Relaxed structures from a DFT study of the etch step HF(g) → F (on 1 Ru) + H (on 1 O) (HF splitting its H-F bond, starting over Ru and O) on Ru(0001), with a quarter layer of O in hcp hollows (2×2)

They can include metastable forms and reference structures, such as a clean host or a free molecule. Learned potentials proposed many of the starting structures, and made any amorphous part.

A slab (FHO4Ru64), relaxed in r2SCAN+rVV10 with the first 32 atoms held:
70
Lattice="10.788 0 0 -5.394 9.3427 0 0 0 22.5" pbc="T T F"
Ru 0 1.557 6
Ru 2.697 1.557 6
Ru 5.394 1.557 6
Ru 8.091 1.557 6
Ru -1.348 3.893 6
Ru 1.349 3.893 6
Ru 4.046 3.893 6
Ru 6.743 3.893 6
Ru -2.697 6.229 6
Ru 0 6.229 6
Ru 2.697 6.229 6
Ru 5.394 6.229 6
Ru -4.045 8.564 6
Ru -1.348 8.564 6
Ru 1.349 8.564 6
Ru 4.046 8.564 6
Ru 1.349 0.779 8.126
Ru 4.045 0.779 8.126
Ru 6.743 0.779 8.126
Ru 9.44 0.779 8.126
Ru 0 3.114 8.126
Ru 2.697 3.114 8.126
Ru 5.394 3.114 8.126
Ru 8.091 3.114 8.126
Ru -1.348 5.45 8.126
Ru 1.349 5.45 8.126
Ru 4.046 5.45 8.126
Ru 6.743 5.45 8.126
Ru -2.697 7.786 8.126
Ru 0 7.786 8.126
Ru 2.697 7.786 8.126
Ru 5.394 7.786 8.126
Ru -0.007 1.559 10.22
Ru 5.391 1.56 10.218
Ru -2.7 6.23 10.216
Ru 2.691 6.233 10.22
Ru 2.689 1.53 10.274
Ru 8.084 1.528 10.279
Ru -1.324 3.909 10.28
Ru 1.326 3.905 10.289
Ru 4.064 3.913 10.274
Ru 6.72 3.912 10.271
Ru -0.001 6.198 10.28
Ru 5.39 6.202 10.278
Ru -4.024 8.58 10.278
Ru -1.376 8.575 10.271
Ru 1.37 8.585 10.279
Ru 4.015 8.582 10.282
Ru 3.965 0.719 12.345
Ru 2.709 3.107 12.3
Ru 8.086 3.114 12.274
Ru 5.405 3.215 12.345
Ru -0.002 7.789 12.274
Ru 5.389 7.789 12.276
Ru 1.419 0.724 12.363
Ru 6.799 0.746 12.389
Ru 9.348 0.735 12.378
Ru -0.007 3.207 12.372
Ru -1.272 5.406 12.371
Ru 1.264 5.409 12.373
Ru 4.127 5.417 12.364
Ru 6.662 5.405 12.37
Ru -2.698 7.878 12.369
Ru 2.689 7.886 12.376
O 0 1.554 13.491
O -2.702 6.232 13.498
O 2.699 6.23 13.492
O 5.321 1.6 13.556
H 4.004 2.363 14.548
F 3.184 2.839 14.64

A slab (FHO4Ru64), relaxed in r2SCAN+rVV10 with the first 32 atoms held:
70
Lattice="10.788 0 0 -5.394 9.3427 0 0 0 22.5" pbc="T T F"
Ru 0 1.557 6
Ru 2.697 1.557 6
Ru 5.394 1.557 6
Ru 8.091 1.557 6
Ru -1.348 3.893 6
Ru 1.349 3.893 6
Ru 4.046 3.893 6
Ru 6.743 3.893 6
Ru -2.697 6.229 6
Ru 0 6.229 6
Ru 2.697 6.229 6
Ru 5.394 6.229 6
Ru -4.045 8.564 6
Ru -1.348 8.564 6
Ru 1.349 8.564 6
Ru 4.046 8.564 6
Ru 1.349 0.779 8.126
Ru 4.045 0.779 8.126
Ru 6.743 0.779 8.126
Ru 9.44 0.779 8.126
Ru 0 3.114 8.126
Ru 2.697 3.114 8.126
Ru 5.394 3.114 8.126
Ru 8.091 3.114 8.126
Ru -1.348 5.45 8.126
Ru 1.349 5.45 8.126
Ru 4.046 5.45 8.126
Ru 6.743 5.45 8.126
Ru -2.697 7.786 8.126
Ru 0 7.786 8.126
Ru 2.697 7.786 8.126
Ru 5.394 7.786 8.126
Ru -0.006 1.56 10.216
Ru 5.391 1.56 10.217
Ru -2.701 6.23 10.218
Ru 2.692 6.231 10.219
Ru 2.694 1.529 10.279
Ru 8.088 1.528 10.279
Ru -1.327 3.91 10.279
Ru 1.321 3.909 10.28
Ru 4.067 3.91 10.28
Ru 6.715 3.909 10.279
Ru -0.003 6.199 10.279
Ru 5.389 6.2 10.279
Ru -4.022 8.581 10.277
Ru -1.376 8.581 10.277
Ru 1.372 8.581 10.278
Ru 4.018 8.58 10.278
Ru 2.693 3.119 12.293
Ru 8.088 3.114 12.275
Ru -0.003 7.788 12.274
Ru 5.391 7.788 12.274
Ru 1.42 0.726 12.364
Ru 3.969 0.727 12.366
Ru 6.818 0.735 12.375
Ru 9.36 0.734 12.376
Ru -0.011 3.207 12.366
Ru 5.399 3.208 12.366
Ru -1.273 5.406 12.371
Ru 1.261 5.412 12.368
Ru 4.126 5.412 12.366
Ru 6.661 5.406 12.372
Ru -2.699 7.876 12.372
Ru 2.695 7.878 12.373
O 0.007 1.562 13.505
O 5.382 1.563 13.504
O -2.7 6.229 13.502
O 2.694 6.223 13.496
H 2.684 2.028 14.691
F 2.698 2.965 14.662

A slab (FHO4Ru64), relaxed in r2SCAN+rVV10 with the first 32 atoms held:
70
Lattice="10.788 0 0 -5.394 9.3427 0 0 0 22.5" pbc="T T F"
Ru 0 1.557 6
Ru 2.697 1.557 6
Ru 5.394 1.557 6
Ru 8.091 1.557 6
Ru -1.348 3.893 6
Ru 1.349 3.893 6
Ru 4.046 3.893 6
Ru 6.743 3.893 6
Ru -2.697 6.229 6
Ru 0 6.229 6
Ru 2.697 6.229 6
Ru 5.394 6.229 6
Ru -4.045 8.564 6
Ru -1.348 8.564 6
Ru 1.349 8.564 6
Ru 4.046 8.564 6
Ru 1.349 0.779 8.126
Ru 4.045 0.779 8.126
Ru 6.743 0.779 8.126
Ru 9.44 0.779 8.126
Ru 0 3.114 8.126
Ru 2.697 3.114 8.126
Ru 5.394 3.114 8.126
Ru 8.091 3.114 8.126
Ru -1.348 5.45 8.126
Ru 1.349 5.45 8.126
Ru 4.046 5.45 8.126
Ru 6.743 5.45 8.126
Ru -2.697 7.786 8.126
Ru 0 7.786 8.126
Ru 2.697 7.786 8.126
Ru 5.394 7.786 8.126
Ru 8.079 1.533 10.249
Ru -0.004 1.56 10.242
Ru 5.385 1.559 10.22
Ru -1.334 3.915 10.249
Ru 1.344 3.913 10.245
Ru -2.704 6.235 10.221
Ru 2.685 6.235 10.217
Ru 4.026 8.558 10.245
Ru 2.693 1.541 10.277
Ru 4.063 3.9 10.288
Ru 6.727 3.902 10.298
Ru 0.004 6.2 10.279
Ru 5.397 6.21 10.288
Ru -4.033 8.576 10.277
Ru -1.377 8.581 10.277
Ru 1.375 8.575 10.279
Ru 1.371 0.766 12.346
Ru 9.367 0.788 12.34
Ru 2.661 3.106 12.278
Ru 8.168 3.07 12.304
Ru -0.045 3.173 12.34
Ru 0 7.786 12.277
Ru 5.384 7.821 12.278
Ru 3.96 0.734 12.364
Ru 6.771 0.73 12.363
Ru 5.384 3.207 12.383
Ru -1.292 5.45 12.363
Ru 1.245 5.391 12.367
Ru 4.117 5.409 12.369
Ru 6.657 5.412 12.383
Ru -2.701 7.881 12.364
Ru 2.697 7.904 12.367
O 5.366 1.557 13.501
O 2.676 6.24 13.468
O -2.71 6.253 13.501
O -1.165 2.23 13.765
H -0.016 1.568 14.444
F 0.844 1.07 14.569
